Relaxed structures from a DFT study of interstitial H at the P core of the 90° Shockley partial in InP (F-43m)

They can include metastable forms and reference structures, such as a clean host or a free molecule. Learned potentials proposed many of the starting structures, and made any amorphous part.

The defect in the dipole's cell (HIn288P288, charge +1), relaxed in r2SCAN:
577
Lattice="20.4103 -20.5032 0.021 22.9027 20.5032 -0.0398 0 0 16.707" pbc="T T T"
P 11.419 -10.652 0.018
P 21.136 -7.259 0.001
P 28.3 -7.272 0.002
In 8.949 -6.362 0.015
In 23.545 -6.4 -0.001
In 30.7 -6.445 0.023
P 30.773 -3.876 0.013
P 37.692 -3.925 0.001
P 8.851 -3.81 0.014
P 23.685 -3.838 -0.006
In 3.966 -2.979 0.005
In 18.927 -2.982 -0.004
P 19.36 -0.449 -0.009
In 1.116 0.426 -0.001
In 8.185 0.406 0.034
P 22.068 2.991 -0.01
In 31.806 3.809 0.004
In 17.375 3.901 -0.005
In 24.48 3.866 -0.013
P 17.442 6.444 0.005
P 24.599 6.421 -0.005
P 31.889 6.374 0.037
In 19.831 7.283 -0.004
In 27.016 7.269 -0.001
P 12.649 9.788 -0.014
P 19.841 9.835 0.004
P 27.053 9.827 -0.005
In 15.041 10.623 0.032
In 22.236 10.693 -0.009
In 29.469 10.688 0.008
P 29.44 13.248 -0.014
P 22.183 13.251 -0.015
In 17.39 14.025 -0.003
In 24.588 14.104 -0.021
In 19.644 17.484 -0.03
P 3.536 -0.442 0.065
P 15.005 13.175 0.089
In 14.543 0.594 0.195
In 33.174 -3.098 0.291
P 33.915 -0.607 0.912
In 12.054 0.596 1.462
P 35.989 -0.627 1.749
P 12.752 -3.716 1.928
In 12.672 -6.291 2.029
P 29.937 -0.564 2.01
In 25.377 0.443 1.991
In 40.865 0.447 2.04
P 11.425 3.038 2.013
In 6.76 3.894 2.03
In 13.787 3.941 2.046
In 36.177 4.023 2.023
In 9.068 7.277 2.029
In 23.23 17.508 2.049
P 22.85 20.056 2.045
P 17.64 -17.505 2.084
In 20.057 -16.645 2.093
P 19.92 -14.093 2.091
P 27.084 -14.062 2.066
In 15.11 -13.176 2.095
In 22.33 -13.241 2.09
P 22.285 -10.687 2.087
P 29.449 -10.684 2.077
P 15.058 -10.627 2.091
In 31.859 -9.907 2.088
In 10.21 -9.754 2.114
In 17.494 -9.793 2.094
In 24.685 -9.83 2.088
P 31.843 -7.367 2.095
P 24.707 -7.277 2.087
P 10.231 -7.173 2.102
P 17.524 -7.236 2.099
In 19.952 -6.393 2.092
In 27.106 -6.447 2.086
P 27.188 -3.892 2.077
P 5.223 -3.816 2.106
P 20.097 -3.836 2.097
In 29.579 -3.1 2.095
In 36.509 -3.15 2.105
In 22.519 -2.965 2.08
In 7.646 -2.913 2.14
In 15.278 -2.924 2.058
P 15.905 -0.439 2.116
P 22.94 -0.426 2.058
In 4.787 0.43 2.13
In 18.276 0.427 2.107
P 4.395 2.975 2.069
P 18.505 2.983 2.083
P 25.701 2.99 2.064
In 28.146 3.827 2.078
In 20.895 3.855 2.083
P 21.005 6.412 2.086
P 28.241 6.391 2.083
P 35.548 6.448 2.063
P 13.841 6.475 2.081
In 30.668 7.242 2.136
In 16.245 7.262 2.093
In 23.403 7.282 2.085
P 16.245 9.808 2.115
P 23.436 9.84 2.083
P 30.706 9.819 2.096
In 18.635 10.661 2.094
In 25.845 10.699 2.082
P 18.585 13.216 2.095
P 25.812 13.26 2.072
In 20.972 14.082 2.077
In 28.227 14.129 2.076
P 20.841 16.639 2.059
In 34.222 -6.546 2.223
P 7.238 -0.376 2.252
P 32.611 2.742 2.256
H 34.037 2.737 2.268
P 34.159 -4.002 2.414
In 32.229 0.232 2.667
P 12.319 -0.418 3.853
In 37.1 0.409 3.972
In 11.644 -2.881 4.088
P 26.414 -0.447 4.139
P 39.574 -0.436 4.053
In 28.792 0.411 4.068
P 14.923 2.973 4.119
P 7.877 3.103 4.141
In 10.268 3.937 4.111
P 10.258 6.479 4.119
P 24.439 16.647 4.142
In 19.642 17.52 4.133
P 21.236 -17.52 4.181
In 23.638 -16.661 4.183
P 16.292 -14.096 4.179
P 23.51 -14.108 4.179
In 25.906 -13.255 4.172
In 18.72 -13.237 4.18
P 11.421 -10.671 4.193
P 18.683 -10.68 4.178
P 25.853 -10.704 4.175
In 28.25 -9.882 4.17
In 13.837 -9.752 4.18
In 21.099 -9.828 4.177
P 21.137 -7.271 4.176
P 28.242 -7.341 4.176
P 13.86 -7.174 4.152
In 30.655 -6.612 4.191
In 16.313 -6.357 4.185
In 23.541 -6.406 4.174
In 9.029 -6.232 4.193
P 30.625 -4.087 4.173
P 23.673 -3.85 4.169
P 37.704 -3.902 4.204
P 16.429 -3.796 4.19
P 9.066 -3.629 4.198
In 3.94 -2.991 4.184
In 18.896 -2.961 4.179
In 26.074 -2.996 4.168
P 3.542 -0.448 4.174
P 19.358 -0.431 4.235
In 1.142 0.432 4.152
In 14.715 0.401 4.193
In 21.786 0.438 4.178
P 29.307 2.937 4.207
P 22.082 2.988 4.166
P 36.897 2.971 4.18
In 17.31 3.831 4.162
In 39.363 3.848 4.156
In 24.495 3.858 4.157
P 31.882 6.344 4.245
P 17.408 6.39 4.18
P 24.615 6.42 4.166
In 19.802 7.25 4.173
In 12.655 7.285 4.169
In 27.03 7.284 4.169
In 34.304 7.254 4.205
P 12.642 9.825 4.175
P 19.827 9.807 4.178
P 27.08 9.851 4.165
In 15.05 10.61 4.211
In 22.221 10.676 4.172
In 29.498 10.737 4.175
P 22.175 13.234 4.165
P 29.509 13.315 4.158
In 17.393 14.041 4.189
In 24.576 14.092 4.157
P 15.026 13.153 4.264
In 8.362 0.586 4.381
In 31.77 3.775 4.44
In 32.915 -3.165 4.507
P 32.228 -0.677 5.159
In 10.847 0.588 5.652
P 30.148 -0.652 5.967
P 36.119 -0.489 6.124
In 29.565 -3.147 6.247
In 40.829 0.425 6.151
P 11.432 3.036 6.174
In 13.822 3.856 6.222
P 13.836 6.412 6.238
In 9.069 7.271 6.221
P 25.802 13.243 6.244
In 20.971 14.092 6.249
In 28.216 14.106 6.24
P 20.834 16.654 6.226
In 23.224 17.519 6.227
P 22.854 20.071 6.193
P 17.629 -17.522 6.283
In 20.046 -16.657 6.272
P 19.911 -14.102 6.272
P 27.084 -14.069 6.274
In 15.092 -13.207 6.271
In 22.322 -13.249 6.269
P 22.279 -10.692 6.269
P 29.45 -10.685 6.262
P 15.058 -10.647 6.257
In 31.855 -9.886 6.29
In 10.214 -9.756 6.283
In 17.487 -9.806 6.265
In 24.678 -9.833 6.26
P 17.529 -7.25 6.257
P 24.701 -7.28 6.265
P 31.845 -7.344 6.302
P 10.231 -7.175 6.278
In 27.103 -6.462 6.267
In 19.953 -6.401 6.263
In 12.671 -6.292 6.265
P 27.175 -3.908 6.265
P 5.202 -3.845 6.263
P 20.099 -3.847 6.257
P 12.74 -3.712 6.269
In 22.519 -2.978 6.261
In 36.506 -3.047 6.272
In 7.613 -2.92 6.264
In 15.246 -2.908 6.301
P 6.993 -0.434 6.314
P 22.939 -0.439 6.267
In 4.626 0.423 6.297
In 18.117 0.433 6.309
In 25.339 0.458 6.257
P 4.386 2.981 6.257
P 18.482 2.978 6.255
P 25.665 3.002 6.264
In 20.885 3.842 6.25
In 6.761 3.885 6.257
In 28.09 3.859 6.265
In 35.627 3.876 6.292
P 20.999 6.402 6.259
P 28.231 6.416 6.265
P 35.57 6.423 6.268
In 16.229 7.244 6.27
In 23.4 7.268 6.253
In 30.658 7.275 6.311
P 16.241 9.794 6.297
P 23.433 9.827 6.256
P 30.701 9.843 6.27
In 18.633 10.647 6.266
In 25.842 10.684 6.253
P 18.592 13.2 6.267
In 34.238 -6.544 6.372
P 15.657 -0.374 6.417
P 33.221 2.938 6.447
P 34.197 -3.997 6.496
In 33.836 0.454 6.82
P 10.574 -0.435 8.028
In 29.111 0.431 8.202
In 37.358 0.401 8.166
In 25.9 -13.203 8.347
In 28.279 -9.826 8.347
P 13.894 -7.226 8.327
P 16.481 -3.84 8.346
In 26.093 -2.965 8.347
In 11.27 -2.901 8.26
P 19.357 -0.451 8.347
P 39.742 -0.454 8.279
P 26.632 -0.436 8.265
In 21.757 0.442 8.334
P 36.878 2.938 8.335
P 7.936 2.98 8.321
P 22.061 2.991 8.347
P 29.384 2.973 8.313
P 15 3.106 8.334
In 10.296 3.891 8.274
In 17.374 3.901 8.348
In 24.472 3.868 8.35
In 39.295 3.86 8.325
P 10.257 6.438 8.301
P 24.598 6.422 8.35
In 12.658 7.244 8.326
In 19.831 7.284 8.35
P 12.649 9.786 8.341
P 27.052 9.829 8.348
In 22.235 10.694 8.344
P 29.44 13.249 8.338
P 22.183 13.252 8.339
In 17.39 14.024 8.35
In 24.587 14.105 8.332
P 24.455 16.661 8.315
In 19.637 17.49 8.322
P 21.229 -17.523 8.361
In 23.627 -16.658 8.362
P 16.287 -14.087 8.362
P 23.516 -14.099 8.357
In 18.711 -13.233 8.361
P 11.417 -10.66 8.375
P 18.677 -10.674 8.358
P 25.874 -10.654 8.35
In 13.845 -9.792 8.354
In 21.094 -9.821 8.356
P 21.135 -7.262 8.357
P 28.301 -7.27 8.356
In 8.949 -6.361 8.369
In 16.334 -6.391 8.351
In 23.545 -6.4 8.355
In 30.701 -6.442 8.378
P 30.778 -3.874 8.365
P 37.69 -3.927 8.351
P 8.851 -3.809 8.367
P 23.688 -3.839 8.351
In 3.965 -2.979 8.359
In 18.925 -2.984 8.352
P 3.534 -0.442 8.419
In 1.112 0.424 8.357
In 8.186 0.406 8.387
P 17.442 6.445 8.358
P 31.882 6.363 8.393
In 27.015 7.271 8.356
In 34.301 7.267 8.359
P 19.841 9.835 8.358
In 15.043 10.619 8.387
In 29.469 10.689 8.361
P 15.007 13.169 8.446
In 14.542 0.594 8.548
In 31.853 3.786 8.481
In 33.178 -3.097 8.644
P 33.928 -0.621 9.252
In 12.054 0.596 9.816
P 36.001 -0.627 10.093
P 12.752 -3.716 10.281
In 25.379 0.445 10.348
P 17.628 -17.507 10.436
In 20.043 -16.646 10.444
P 19.919 -14.093 10.444
P 27.086 -14.061 10.419
In 15.035 -13.256 10.449
In 22.328 -13.24 10.443
P 15.039 -10.682 10.445
P 22.288 -10.684 10.441
P 29.45 -10.683 10.431
In 31.86 -9.906 10.442
In 17.468 -9.818 10.447
In 24.688 -9.823 10.442
P 31.845 -7.366 10.448
P 24.719 -7.267 10.44
In 19.944 -6.402 10.446
In 27.119 -6.427 10.439
In 12.672 -6.291 10.382
P 27.223 -3.867 10.431
In 22.518 -2.967 10.435
In 29.618 -3.048 10.449
In 15.277 -2.925 10.412
P 30.046 -0.504 10.363
P 22.941 -0.427 10.413
In 40.847 0.447 10.391
P 4.402 2.975 10.421
P 11.425 3.038 10.366
P 18.501 2.984 10.437
P 25.704 2.992 10.418
In 35.543 3.725 10.423
In 28.155 3.826 10.428
In 6.764 3.896 10.383
In 13.787 3.94 10.4
In 20.889 3.857 10.438
P 35.513 6.321 10.419
P 21.004 6.414 10.44
P 28.242 6.392 10.436
P 13.842 6.474 10.435
In 9.069 7.278 10.382
In 16.246 7.261 10.448
In 23.402 7.284 10.439
P 23.436 9.842 10.436
P 30.706 9.825 10.449
In 18.634 10.662 10.448
In 25.845 10.701 10.436
P 18.583 13.217 10.449
P 25.812 13.261 10.425
In 20.97 14.084 10.43
In 28.227 14.13 10.429
P 20.836 16.642 10.411
In 23.225 17.509 10.402
P 22.838 20.056 10.399
In 10.212 -9.752 10.468
P 17.517 -7.255 10.452
P 10.231 -7.171 10.455
P 5.223 -3.815 10.459
P 20.095 -3.843 10.451
In 36.512 -3.143 10.455
In 7.646 -2.912 10.493
P 15.902 -0.44 10.47
In 4.787 0.429 10.483
In 18.273 0.427 10.461
In 30.669 7.247 10.484
P 16.246 9.807 10.471
In 34.224 -6.546 10.578
P 7.239 -0.376 10.605
P 33.035 2.88 10.602
P 34.165 -4.004 10.765
In 32.345 0.412 11
P 12.318 -0.417 12.206
In 37.085 0.425 12.343
In 11.643 -2.88 12.44
P 39.561 -0.438 12.409
In 28.823 0.424 12.393
P 21.245 -17.521 12.521
In 23.644 -16.659 12.531
P 16.285 -14.1 12.528
P 23.513 -14.106 12.53
In 25.908 -13.252 12.525
In 18.71 -13.241 12.529
P 11.422 -10.67 12.545
P 18.68 -10.684 12.529
P 25.856 -10.7 12.527
In 28.253 -9.876 12.523
In 13.837 -9.758 12.522
In 21.096 -9.828 12.529
P 21.14 -7.271 12.528
P 28.248 -7.333 12.529
P 13.86 -7.178 12.504
In 30.659 -6.601 12.541
In 16.312 -6.36 12.535
In 23.545 -6.403 12.525
In 9.028 -6.23 12.545
P 30.638 -4.075 12.522
P 16.428 -3.799 12.543
P 23.683 -3.847 12.521
In 3.94 -2.991 12.537
In 18.894 -2.962 12.531
In 26.087 -2.989 12.516
P 3.54 -0.449 12.526
P 26.441 -0.441 12.485
In 1.14 0.431 12.5
In 14.714 0.402 12.546
In 21.784 0.438 12.53
P 29.352 2.946 12.539
P 14.921 2.973 12.473
P 22.08 2.989 12.518
P 36.855 2.972 12.49
P 7.878 3.104 12.495
In 17.308 3.831 12.517
In 39.296 3.847 12.471
In 10.268 3.937 12.465
In 24.492 3.86 12.505
P 17.408 6.39 12.535
P 24.615 6.421 12.519
P 10.259 6.479 12.473
In 12.655 7.285 12.522
In 19.801 7.251 12.527
In 27.031 7.285 12.52
In 34.306 7.252 12.502
P 12.642 9.825 12.528
P 19.827 9.808 12.532
P 27.08 9.852 12.518
In 22.221 10.677 12.525
In 29.498 10.739 12.526
P 22.174 13.235 12.517
P 29.509 13.318 12.511
In 17.392 14.043 12.543
In 24.576 14.093 12.511
P 24.438 16.648 12.494
In 19.637 17.522 12.486
P 37.699 -3.901 12.559
P 9.065 -3.627 12.552
P 19.357 -0.432 12.588
P 31.88 6.357 12.595
In 15.05 10.611 12.566
P 15.025 13.153 12.62
In 8.362 0.586 12.734
In 31.839 3.78 12.668
In 32.923 -3.133 12.843
P 32.247 -0.64 13.48
In 10.846 0.588 14.006
P 30.17 -0.64 14.302
P 36.122 -0.491 14.5
In 40.83 0.423 14.493
P 11.432 3.036 14.529
P 22.855 20.07 14.545
P 17.645 -17.522 14.576
In 20.058 -16.655 14.606
P 19.914 -14.1 14.619
P 27.085 -14.068 14.627
In 15.094 -13.206 14.614
In 22.324 -13.247 14.619
P 22.281 -10.69 14.619
P 29.451 -10.683 14.614
P 15.059 -10.646 14.606
In 31.855 -9.884 14.642
In 10.215 -9.753 14.629
In 17.488 -9.804 14.615
In 24.681 -9.83 14.612
P 24.706 -7.276 14.617
P 10.231 -7.172 14.63
P 17.53 -7.249 14.608
In 27.107 -6.456 14.619
In 19.955 -6.4 14.614
In 12.671 -6.29 14.614
P 27.186 -3.9 14.616
P 5.202 -3.845 14.616
P 20.101 -3.846 14.608
P 12.74 -3.71 14.622
In 29.578 -3.136 14.595
In 36.504 -3.05 14.631
In 22.522 -2.976 14.609
In 7.613 -2.92 14.617
P 22.945 -0.438 14.614
In 4.626 0.424 14.649
In 25.345 0.458 14.596
P 4.386 2.981 14.609
P 18.482 2.978 14.609
P 25.674 3.003 14.604
In 20.885 3.842 14.603
In 6.761 3.885 14.61
In 13.821 3.856 14.577
In 28.102 3.856 14.587
In 35.634 3.874 14.593
P 13.836 6.412 14.593
P 21 6.402 14.613
P 28.232 6.415 14.616
P 35.572 6.422 14.589
In 16.229 7.244 14.625
In 9.069 7.272 14.574
In 23.401 7.268 14.606
P 23.433 9.828 14.61
P 30.701 9.848 14.623
In 18.633 10.648 14.62
In 25.843 10.684 14.606
P 18.592 13.202 14.621
P 25.803 13.243 14.597
In 20.972 14.091 14.602
In 28.216 14.106 14.594
P 20.834 16.652 14.577
In 23.225 17.519 14.58
P 31.845 -7.342 14.653
In 34.234 -6.533 14.723
In 15.246 -2.907 14.653
P 6.993 -0.434 14.667
In 18.117 0.434 14.661
In 30.656 7.28 14.652
P 16.241 9.795 14.652
P 34.187 -3.984 14.843
P 15.657 -0.373 14.77
P 33.231 2.936 14.766
In 33.834 0.454 15.173
P 10.573 -0.436 16.382
In 29.107 0.423 16.532
In 37.377 0.366 16.539
In 11.27 -2.901 16.613
P 39.763 -0.458 16.635
P 26.625 -0.436 16.611
P 36.968 2.938 16.608
In 10.295 3.891 16.629
In 39.396 3.868 16.631
P 21.226 -17.522 16.707
In 23.625 -16.658 16.714
P 16.301 -14.08 16.709
P 23.515 -14.1 16.709
In 18.727 -13.224 16.71
In 25.9 -13.204 16.699
P 18.683 -10.667 16.709
P 25.873 -10.655 16.703
In 13.847 -9.782 16.694
In 21.1 -9.817 16.707
In 28.278 -9.827 16.699
P 13.894 -7.219 16.679
In 16.337 -6.386 16.701
P 16.482 -3.836 16.698
In 26.089 -2.967 16.694
In 21.761 0.443 16.682
P 7.934 2.98 16.676
P 29.357 2.97 16.655
P 15.001 3.106 16.688
P 10.256 6.439 16.655
In 12.657 7.245 16.68
In 34.307 7.278 16.652
P 24.456 16.66 16.668
